Relaxed structures: P-6m2 WC(10-10) on P42/n Zr3Ge(100)

8 cells of WC(10-10) on 1 of Zr3Ge(100), with [0001] along [001]; the film is strained by −3.6% and −4.7% in the plane and +2.3% along its normal. The learned potential PET-MAD placed the film on the substrate, for up to three pairs of terminations. DFT then relaxed up to 6 Å on each side of the interface, with the rest of the substrate held and the rest of the film rigid, and the same atoms of each slab alone.

The interface (40 C, 12 Ge, 40 W and 36 Zr atoms), relaxed in r2SCAN+rVV10:
128
Lattice="5.4603 0 0 0 11.0786 0 0 0 43.2" pbc="T T F"
Ge 1.363 7.91 7.417
Zr 4.044 7.181 7.548
Ge 1.189 3.239 8.108
Zr 4.011 4.002 8.053
Zr 2.559 9.992 8.738
Zr 5.386 0.949 9.02
Zr 1.455 5.771 9.132
Zr 5.376 8.69 9.748
Ge 4.235 5.976 9.959
Zr 2.7 2.026 10.066
Zr 0.007 3.51 10.845
Ge 3.914 10.656 11.001
Zr 2.721 7.941 11.179
Zr 1.229 10.797 11.677
Zr 2.869 4.634 12.049
Zr 0.156 6.697 12.329
Ge 1.566 2.267 12.778
Zr 4.251 1.547 12.941
Zr 4.251 9.531 13.532
Ge 1.566 8.812 13.696
Zr 0.182 4.361 14.144
Zr 2.912 6.447 14.415
Zr 1.209 0.295 14.784
Zr 2.769 3.147 15.234
Ge 3.894 0.459 15.504
Zr 0.039 7.536 15.629
Zr 2.691 9.081 16.384
Ge 4.296 5.08 16.509
Zr 5.421 2.392 16.779
Zr 1.521 5.244 17.229
Zr 5.278 10.171 17.598
Zr 2.548 1.178 17.868
Ge 1.171 7.794 18.309
Zr 3.935 7.089 18.402
Zr 3.944 3.972 19.16
Ge 1.157 3.292 19.251
Zr 2.541 9.874 19.697
Zr 5.172 0.983 19.936
Zr 1.464 5.843 20.354
Zr 5.33 8.88 20.563
Ge 4.22 6.114 20.935
Zr 2.531 1.937 21.163
Ge 3.775 10.787 22.09
Zr 0.162 2.932 22.616
Zr 3.082 8.168 22.588
Zr 0.934 10.422 22.901
Zr 2.928 4.724 22.994
Zr 0.375 6.686 23.074
C 1.677 2.953 24.459
C 4.373 2.969 24.474
C 1.647 8.439 24.463
C 4.424 8.355 24.53
C 4.501 0.085 24.608
C 4.395 5.658 24.641
C 1.679 5.671 24.687
C 1.693 0.112 24.763
W 0.325 1.522 25.398
W 3.06 1.532 25.379
W 3.05 9.79 25.408
W 0.311 4.292 25.456
W 3.041 7.039 25.48
W 0.301 9.784 25.539
W 3.04 4.266 25.593
W 0.299 7.06 25.628
C 1.684 1.514 27.122
C 4.408 1.51 27.111
C 1.661 4.274 27.215
C 4.421 4.274 27.209
C 4.388 7.046 27.233
C 1.692 7.053 27.233
C 1.689 9.821 27.177
C 4.397 9.82 27.179
W 3.042 0.134 28.037
W 0.313 0.13 28.051
W 0.314 2.881 28.059
W 3.044 2.879 28.061
W 0.311 5.658 28.096
W 3.04 5.658 28.096
W 0.312 8.444 28.095
W 3.041 8.445 28.078
C 1.677 0.125 29.769
C 4.407 0.125 29.769
C 1.677 2.895 29.769
C 4.407 2.895 29.769
C 1.677 5.664 29.769
C 4.407 5.664 29.769
C 1.677 8.434 29.769
C 4.407 8.434 29.769
W 0.312 1.51 30.651
W 3.043 1.51 30.651
W 0.312 4.28 30.651
W 3.043 4.28 30.651
W 0.312 7.049 30.651
W 3.043 7.049 30.651
W 0.312 9.819 30.651
W 3.043 9.819 30.651
C 1.674 1.509 32.349
C 4.405 1.509 32.349
C 1.674 4.279 32.349
C 4.405 4.279 32.349
C 1.674 7.049 32.349
C 4.405 7.049 32.349
C 1.674 9.818 32.349
C 4.405 9.818 32.349
W 0.311 0.125 33.238
W 3.042 0.125 33.238
W 0.311 2.894 33.238
W 3.042 2.894 33.238
W 0.311 5.664 33.238
W 3.042 5.664 33.238
W 0.311 8.434 33.238
W 3.042 8.434 33.238
C 1.674 0.121 34.931
C 4.404 0.121 34.931
C 1.674 2.89 34.931
C 4.404 2.89 34.931
C 1.674 5.66 34.931
C 4.404 5.66 34.931
C 1.674 8.43 34.931
C 4.404 8.43 34.931
W 0.311 1.507 35.748
W 3.041 1.507 35.748
W 0.311 4.277 35.748
W 3.041 4.277 35.748
W 0.311 7.046 35.748
W 3.041 7.046 35.748
W 0.311 9.816 35.748
W 3.041 9.816 35.748

The slab of P42/n Zr3Ge(100) alone (12 Ge and 36 Zr atoms), relaxed in r2SCAN+rVV10:
48
Lattice="5.4603 0 0 0 11.0786 0 0 0 28.8" pbc="T T F"
Ge 1.363 7.91 6.523
Zr 4.044 7.181 6.654
Ge 1.189 3.239 7.214
Zr 4.011 4.002 7.159
Zr 2.559 9.992 7.843
Zr 5.386 0.949 8.125
Zr 1.455 5.771 8.238
Zr 5.376 8.69 8.854
Ge 4.235 5.976 9.065
Zr 2.7 2.026 9.172
Zr 0.007 3.51 9.951
Ge 3.914 10.656 10.107
Zr 2.721 7.941 10.285
Zr 1.229 10.797 10.783
Zr 2.869 4.634 11.154
Zr 0.156 6.697 11.434
Ge 1.566 2.267 11.883
Zr 4.251 1.547 12.047
Zr 4.251 9.531 12.638
Ge 1.566 8.812 12.802
Zr 0.182 4.361 13.25
Zr 2.912 6.447 13.521
Zr 1.209 0.295 13.89
Zr 2.769 3.147 14.34
Ge 3.894 0.459 14.609
Zr 0.039 7.536 14.734
Zr 2.691 9.081 15.49
Ge 4.296 5.08 15.615
Zr 5.421 2.392 15.885
Zr 1.521 5.244 16.335
Zr 5.278 10.171 16.704
Zr 2.548 1.178 16.974
Ge 1.153 7.815 17.43
Zr 3.93 7.096 17.562
Zr 3.956 3.985 18.196
Ge 1.181 3.27 18.354
Zr 2.491 9.9 18.853
Zr 5.325 0.885 19.052
Zr 1.515 5.847 19.428
Zr 5.434 8.696 19.975
Ge 4.274 5.996 20.09
Zr 2.733 2.011 20.319
Zr 0.06 3.468 21.058
Ge 3.855 10.652 21.27
Zr 2.78 8.005 21.403
Zr 1.154 10.942 21.688
Zr 2.785 4.653 22.019
Zr 0.347 6.454 22.259

The strained slab of P-6m2 WC(10-10) alone (40 C and 40 W atoms), relaxed in r2SCAN+rVV10:
80
Lattice="5.4603 0 0 0 11.0786 0 0 0 24" pbc="T T F"
C 1.649 0.134 6.5
C 4.379 0.134 6.5
C 1.649 2.904 6.5
C 4.379 2.904 6.5
C 1.649 5.673 6.5
C 4.379 5.673 6.5
C 1.649 8.443 6.5
C 4.379 8.443 6.5
W 0.284 1.519 7.194
W 3.015 1.519 7.194
W 0.284 4.289 7.194
W 3.015 4.289 7.194
W 0.284 7.058 7.194
W 3.015 7.058 7.194
W 0.284 9.828 7.194
W 3.015 9.828 7.194
C 1.649 1.519 8.91
C 4.38 1.519 8.91
C 1.649 4.289 8.91
C 4.38 4.289 8.91
C 1.649 7.058 8.91
C 4.38 7.058 8.91
C 1.649 9.828 8.91
C 4.38 9.828 8.91
W 0.284 0.134 9.791
W 3.015 0.134 9.791
W 0.284 2.904 9.791
W 3.015 2.904 9.791
W 0.284 5.673 9.791
W 3.015 5.673 9.791
W 0.284 8.443 9.791
W 3.015 8.443 9.791
C 1.649 0.134 11.49
C 4.379 0.134 11.49
C 1.649 2.904 11.49
C 4.379 2.904 11.49
C 1.649 5.674 11.49
C 4.379 5.674 11.49
C 1.649 8.443 11.49
C 4.379 8.443 11.49
W 0.285 1.519 12.372
W 3.015 1.519 12.372
W 0.285 4.289 12.372
W 3.015 4.289 12.372
W 0.285 7.059 12.372
W 3.015 7.059 12.372
W 0.285 9.828 12.372
W 3.015 9.828 12.372
C 1.647 1.518 14.07
C 4.377 1.518 14.07
C 1.647 4.288 14.07
C 4.377 4.288 14.07
C 1.647 7.058 14.07
C 4.377 7.058 14.07
C 1.647 9.828 14.07
C 4.377 9.828 14.07
W 0.284 0.134 14.959
W 3.014 0.134 14.959
W 0.284 2.904 14.959
W 3.014 2.904 14.959
W 0.284 5.673 14.959
W 3.014 5.673 14.959
W 0.284 8.443 14.959
W 3.014 8.443 14.959
C 1.646 0.13 16.652
C 4.376 0.13 16.652
C 1.646 2.9 16.652
C 4.376 2.9 16.652
C 1.646 5.669 16.652
C 4.376 5.669 16.652
C 1.646 8.439 16.652
C 4.376 8.439 16.652
W 0.283 1.516 17.469
W 3.013 1.516 17.469
W 0.283 4.286 17.469
W 3.013 4.286 17.469
W 0.283 7.056 17.469
W 3.013 7.056 17.469
W 0.283 9.825 17.469
W 3.013 9.825 17.469

The interface (40 C, 12 Ge, 40 W and 36 Zr atoms), relaxed in r2SCAN+rVV10:
128
Lattice="5.4603 0 0 0 11.0786 0 0 0 43.2" pbc="T T F"
Ge 1.274 3.308 7.491
Zr 4.08 3.885 7.502
Zr 2.435 10.018 8.206
Zr 5.428 0.938 8.375
Zr 1.501 5.831 8.646
Zr 5.366 8.645 9.073
Ge 4.264 6.015 9.19
Zr 2.728 1.977 9.451
Zr 0.044 3.531 10.215
Ge 3.926 10.632 10.361
Zr 2.703 7.966 10.531
Zr 1.232 10.804 11.054
Zr 2.872 4.658 11.372
Zr 0.177 6.695 11.599
Ge 1.59 2.29 12.165
Zr 4.265 1.544 12.306
Zr 4.251 9.531 12.894
Ge 1.566 8.812 13.058
Zr 0.182 4.361 13.506
Zr 2.912 6.447 13.777
Zr 1.209 0.295 14.146
Zr 2.769 3.147 14.596
Ge 3.894 0.459 14.866
Zr 0.039 7.536 14.991
Zr 2.691 9.081 15.746
Ge 4.296 5.08 15.871
Zr 5.421 2.392 16.141
Zr 1.521 5.244 16.591
Zr 5.278 10.171 16.96
Zr 2.548 1.178 17.23
Ge 1.164 7.806 17.679
Zr 3.939 7.087 17.843
Zr 3.904 4.033 18.449
Ge 1.133 3.309 18.578
Zr 2.657 9.839 18.967
Zr 5.204 0.917 19.355
Zr 1.592 5.888 19.809
Zr 0.059 8.697 20.122
Zr 2.596 1.816 20.373
Ge 4.353 6.138 20.515
Zr 5.415 3.57 21.127
Ge 3.835 10.408 21.35
Zr 3.215 7.959 22.437
Zr 3.024 4.636 22.643
Zr 1.056 10.282 22.669
Ge 1.348 2.027 22.765
Zr 0.455 6.457 22.857
Zr 4.112 1.484 22.97
C 4.621 5.058 24.435
C 1.869 7.832 24.402
C 4.614 7.807 24.406
C 1.856 5.104 24.477
C 1.996 2.276 24.647
C 4.684 10.65 24.574
C 1.903 10.596 24.66
C 4.663 2.281 24.853
W 3.255 6.45 25.329
W 3.259 9.2 25.343
W 0.562 3.711 25.402
W 3.298 3.692 25.445
W 0.522 9.189 25.409
W 0.566 0.891 25.483
W 0.513 6.456 25.493
W 3.294 0.86 25.55
C 1.909 3.687 27.116
C 4.65 3.688 27.133
C 1.916 6.45 27.114
C 4.616 6.444 27.124
C 1.908 9.204 27.099
C 4.63 9.207 27.101
C 1.91 0.903 27.185
C 4.653 0.897 27.186
W 0.548 2.298 28.027
W 3.279 2.298 28.035
W 0.545 5.064 28.013
W 3.273 5.066 28.01
W 0.541 7.83 28.008
W 3.27 7.83 27.995
W 0.546 10.584 28.023
W 3.276 10.584 28.027
C 1.91 2.29 29.715
C 4.64 2.29 29.715
C 1.91 5.06 29.715
C 4.64 5.06 29.715
C 1.91 7.83 29.715
C 4.64 7.83 29.715
C 1.91 10.599 29.715
C 4.64 10.599 29.715
W 0.545 0.906 30.596
W 3.275 0.906 30.596
W 0.545 3.675 30.596
W 3.275 3.675 30.596
W 0.545 6.445 30.596
W 3.275 6.445 30.596
W 0.545 9.214 30.596
W 3.275 9.214 30.596
C 1.907 0.905 32.294
C 4.637 0.905 32.294
C 1.907 3.674 32.294
C 4.637 3.674 32.294
C 1.907 6.444 32.294
C 4.637 6.444 32.294
C 1.907 9.214 32.294
C 4.637 9.214 32.294
W 0.544 2.29 33.183
W 3.274 2.29 33.183
W 0.544 5.059 33.183
W 3.274 5.059 33.183
W 0.544 7.829 33.183
W 3.274 7.829 33.183
W 0.544 10.599 33.183
W 3.274 10.599 33.183
C 1.907 2.286 34.876
C 4.637 2.286 34.876
C 1.907 5.056 34.876
C 4.637 5.056 34.876
C 1.907 7.825 34.876
C 4.637 7.825 34.876
C 1.907 10.595 34.876
C 4.637 10.595 34.876
W 0.543 0.902 35.693
W 3.273 0.902 35.693
W 0.543 3.672 35.693
W 3.273 3.672 35.693
W 0.543 6.442 35.693
W 3.273 6.442 35.693
W 0.543 9.211 35.693
W 3.273 9.211 35.693

The slab of P42/n Zr3Ge(100) alone (12 Ge and 36 Zr atoms), relaxed in r2SCAN+rVV10:
48
Lattice="5.4603 0 0 0 11.0786 0 0 0 28.8" pbc="T T F"
Ge 1.274 3.308 6.513
Zr 4.08 3.885 6.524
Zr 2.435 10.018 7.228
Zr 5.428 0.938 7.397
Zr 1.501 5.831 7.668
Zr 5.366 8.645 8.095
Ge 4.264 6.015 8.212
Zr 2.728 1.977 8.473
Zr 0.044 3.531 9.238
Ge 3.926 10.632 9.384
Zr 2.703 7.966 9.553
Zr 1.232 10.804 10.076
Zr 2.872 4.658 10.394
Zr 0.177 6.695 10.621
Ge 1.59 2.29 11.187
Zr 4.265 1.544 11.328
Zr 4.251 9.531 11.916
Ge 1.566 8.812 12.08
Zr 0.182 4.361 12.529
Zr 2.912 6.447 12.799
Zr 1.209 0.295 13.168
Zr 2.769 3.147 13.618
Ge 3.894 0.459 13.888
Zr 0.039 7.536 14.013
Zr 2.691 9.081 14.768
Ge 4.296 5.08 14.893
Zr 5.421 2.392 15.163
Zr 1.521 5.244 15.613
Zr 5.278 10.171 15.982
Zr 2.548 1.178 16.252
Ge 1.164 7.806 16.701
Zr 3.939 7.087 16.865
Zr 3.938 3.984 17.45
Ge 1.163 3.261 17.613
Zr 2.528 9.901 18.161
Zr 5.33 0.88 18.381
Zr 1.508 5.833 18.723
Zr 0.018 8.659 19.232
Ge 4.262 5.986 19.383
Zr 2.693 2.029 19.57
Zr 0.015 3.527 20.299
Ge 3.922 10.603 20.578
Zr 2.814 7.962 20.692
Zr 1.196 10.81 21.111
Zr 2.775 4.621 21.402
Zr 0.333 6.535 21.536
Zr 4.131 1.642 22.278
Ge 1.46 2.246 22.319

The interface (40 C, 12 Ge, 40 W and 36 Zr atoms), relaxed in r2SCAN+rVV10:
128
Lattice="5.4603 0 0 0 11.0786 0 0 0 40.96" pbc="T T F"
Zr 2.363 10.204 6.517
Zr 5.452 0.844 6.738
Zr 1.574 5.7 7.094
Zr 5.414 8.619 7.405
Ge 4.33 5.969 7.545
Zr 2.675 2.034 7.755
Zr 0.001 3.552 8.484
Ge 3.917 10.636 8.676
Zr 2.723 7.969 8.792
Zr 1.23 10.785 9.397
Zr 2.851 4.67 9.747
Zr 0.242 6.699 9.935
Ge 1.566 2.291 10.455
Zr 4.249 1.547 10.594
Zr 4.247 9.521 11.214
Ge 1.577 8.795 11.374
Zr 0.182 4.361 11.82
Zr 2.912 6.447 12.091
Zr 1.209 0.295 12.46
Zr 2.769 3.147 12.91
Ge 3.894 0.459 13.18
Zr 0.039 7.536 13.305
Zr 2.691 9.081 14.06
Ge 4.296 5.08 14.185
Zr 5.421 2.392 14.455
Zr 1.521 5.244 14.905
Zr 5.278 10.171 15.274
Zr 2.548 1.178 15.544
Ge 1.164 7.806 15.993
Zr 3.939 7.087 16.157
Zr 3.939 3.992 16.747
Ge 1.164 3.272 16.911
Zr 2.64 10.008 17.175
Zr 5.254 1.01 17.59
Zr 1.338 5.749 18.038
Zr 5.438 8.686 18.494
Ge 4.115 5.946 18.751
Zr 2.629 2.043 18.971
Zr 2.668 8.133 19.386
Ge 3.967 10.719 19.536
Zr 5.291 3.581 19.586
Zr 2.549 4.954 21.184
Zr 1.757 10.721 21.226
Zr 5.364 6.196 21.323
Ge 1.54 2.419 21.535
Zr 4.291 1.43 21.671
Zr 4.576 9.168 21.735
Ge 2.037 7.896 21.834
C 0.494 10.721 23.155
C 3.322 10.746 23.169
C 0.542 2.392 23.308
C 0.614 5.201 23.266
C 3.344 5.241 23.284
C 0.51 7.954 23.319
C 3.34 2.408 23.447
C 3.328 7.996 23.412
W 1.943 1.012 24.123
W 1.947 3.815 24.139
W 4.674 3.824 24.121
W 1.942 6.57 24.181
W 4.676 6.582 24.221
W 1.924 9.382 24.168
W 4.677 1.021 24.285
W 4.662 9.374 24.32
C 0.577 3.81 25.837
C 3.306 3.815 25.849
C 0.592 1.042 25.896
C 3.291 1.04 25.904
C 0.577 6.576 25.884
C 3.299 6.579 25.884
C 0.591 9.35 25.916
C 3.28 9.356 25.922
W 1.94 2.435 26.755
W 4.67 2.434 26.765
W 1.939 5.187 26.755
W 4.67 5.189 26.761
W 1.938 7.957 26.775
W 4.669 7.959 26.787
W 1.938 10.741 26.778
W 4.669 10.74 26.799
C 0.574 2.426 28.467
C 3.304 2.426 28.467
C 0.574 5.196 28.467
C 3.304 5.196 28.467
C 0.574 7.965 28.467
C 3.304 7.965 28.467
C 0.574 10.735 28.467
C 3.304 10.735 28.467
W 1.939 1.042 29.349
W 4.669 1.042 29.349
W 1.939 3.811 29.349
W 4.669 3.811 29.349
W 1.939 6.581 29.349
W 4.669 6.581 29.349
W 1.939 9.35 29.349
W 4.669 9.35 29.349
C 0.571 1.041 31.047
C 3.301 1.041 31.047
C 0.571 3.81 31.047
C 3.301 3.81 31.047
C 0.571 6.58 31.047
C 3.301 6.58 31.047
C 0.571 9.35 31.047
C 3.301 9.35 31.047
W 1.938 2.426 31.936
W 4.668 2.426 31.936
W 1.938 5.195 31.936
W 4.668 5.195 31.936
W 1.938 7.965 31.936
W 4.668 7.965 31.936
W 1.938 10.735 31.936
W 4.668 10.735 31.936
C 0.571 2.422 33.629
C 3.301 2.422 33.629
C 0.571 5.191 33.629
C 3.301 5.191 33.629
C 0.571 7.961 33.629
C 3.301 7.961 33.629
C 0.571 10.731 33.629
C 3.301 10.731 33.629
W 1.937 1.038 34.446
W 4.668 1.038 34.446
W 1.937 3.808 34.446
W 4.668 3.808 34.446
W 1.937 6.578 34.446
W 4.668 6.578 34.446
W 1.937 9.347 34.446
W 4.668 9.347 34.446

The slab of P42/n Zr3Ge(100) alone (12 Ge and 36 Zr atoms), relaxed in r2SCAN+rVV10:
48
Lattice="5.4603 0 0 0 11.0786 0 0 0 28.8" pbc="T T F"
Zr 2.363 10.204 6.536
Zr 5.452 0.844 6.757
Zr 1.574 5.7 7.113
Zr 5.414 8.619 7.424
Ge 4.33 5.969 7.564
Zr 2.675 2.034 7.775
Zr 0.001 3.552 8.503
Ge 3.917 10.636 8.695
Zr 2.723 7.969 8.811
Zr 1.23 10.785 9.416
Zr 2.851 4.67 9.766
Zr 0.242 6.699 9.954
Ge 1.566 2.291 10.473
Zr 4.249 1.547 10.613
Zr 4.247 9.521 11.233
Ge 1.577 8.795 11.393
Zr 0.182 4.361 11.839
Zr 2.912 6.447 12.11
Zr 1.209 0.295 12.479
Zr 2.769 3.147 12.929
Ge 3.894 0.459 13.199
Zr 0.039 7.536 13.323
Zr 2.691 9.081 14.079
Ge 4.296 5.08 14.204
Zr 5.421 2.392 14.474
Zr 1.521 5.244 14.924
Zr 5.278 10.171 15.293
Zr 2.548 1.178 15.563
Ge 1.164 7.806 16.012
Zr 3.939 7.087 16.176
Zr 3.939 3.992 16.766
Ge 1.164 3.272 16.93
Zr 2.59 9.897 17.372
Zr 5.283 0.915 17.661
Zr 1.519 5.829 18.037
Zr 5.451 8.693 18.501
Ge 4.289 5.976 18.705
Zr 2.695 2.029 18.877
Zr 0.009 3.515 19.645
Ge 3.948 10.644 19.752
Zr 2.786 7.953 19.908
Zr 1.271 10.87 20.568
Zr 2.786 4.617 20.712
Zr 0.175 6.606 20.989
Zr 4.185 1.555 21.646
Ge 1.531 2.299 21.633
Zr 4.149 9.375 22.128
Ge 1.365 8.742 22.259
